Relaxed structures: Fm-3m SnTe(110) on F-43m YPtSb(110)

1 cell of SnTe(110) on 1 of YPtSb(110), with [1-10] along [1-10]; the film is strained by +3.6% and +3.6% in the plane and −2.6% along its normal. The learned potential PET-MAD placed the film on the substrate, for up to three pairs of terminations. DFT then relaxed up to 6 Å on each side of the interface, with the rest of the substrate held and the rest of the film rigid, and the same atoms of each slab alone.

The interface (10 Pt, 10 Sb, 10 Sn, 10 Te and 10 Y atoms), relaxed in r2SCAN+rVV10:
50
Lattice="4.6425 0 0 0 6.5655 0 0 0 56" pbc="T T F"
Sb 2.32 6.561 6.502
Y 2.323 3.272 6.603
Pt 0.002 4.957 6.798
Y 0 0.022 8.927
Pt 2.319 1.679 8.907
Sb 4.642 3.266 8.932
Sb 2.321 0 11.244
Y 2.321 3.283 11.244
Pt 0 4.924 11.244
Y 0 0 13.566
Pt 2.321 1.641 13.566
Sb 0 3.283 13.566
Sb 2.321 0 15.887
Y 2.321 3.283 15.887
Pt 0 4.924 15.887
Y 0 0 18.208
Pt 2.321 1.641 18.208
Sb 0 3.283 18.208
Sb 2.321 0 20.529
Y 2.321 3.283 20.529
Pt 0 4.924 20.529
Y 0 0 22.851
Pt 2.321 1.641 22.851
Sb 0 3.283 22.851
Y 2.322 3.286 25.151
Pt 0.001 4.962 25.172
Sb 2.322 6.561 25.19
Pt 2.322 1.652 27.404
Sb 0.001 3.245 27.472
Y 0.001 6.434 27.606
Sn 2.326 3.208 29.716
Te 2.323 6.458 29.688
Te 0.003 2.766 32.055
Sn 0.005 6.349 32.125
Sn 2.327 2.895 34.172
Te 2.325 6.082 34.182
Te 0.004 2.844 36.441
Sn 0.004 6.127 36.441
Sn 2.325 2.844 38.623
Te 2.325 6.127 38.623
Te 0.004 2.844 40.804
Sn 0.004 6.127 40.804
Sn 2.325 2.844 42.986
Te 2.325 6.127 42.986
Te 0.004 2.844 45.168
Sn 0.004 6.127 45.168
Sn 2.326 2.844 47.575
Te 2.324 6.033 47.556
Sn 0.004 6.351 49.494
Te 4.638 2.698 49.554

The strained slab of Fm-3m SnTe(110) alone (10 Sn and 10 Te atoms), relaxed in r2SCAN+rVV10:
20
Lattice="4.6425 0 0 0 6.5655 0 0 0 33.6" pbc="T T F"
Te 2.324 6.046 6.969
Sn 2.324 3.168 7.098
Sn 0.003 6.213 8.948
Te 0.002 2.827 9.037
Sn 2.328 3.084 11.427
Te 2.325 6.025 11.361
Te 0.005 2.85 13.51
Sn 0.005 6.133 13.51
Sn 2.326 2.85 15.691
Te 2.326 6.133 15.691
Te 0.005 2.85 17.873
Sn 0.005 6.133 17.873
Sn 2.326 2.85 20.054
Te 2.326 6.133 20.054
Te 0.005 2.85 22.236
Sn 0.005 6.133 22.236
Sn 2.327 2.85 24.644
Te 2.326 6.04 24.625
Te 4.639 2.704 26.622
Sn 0.005 6.358 26.562
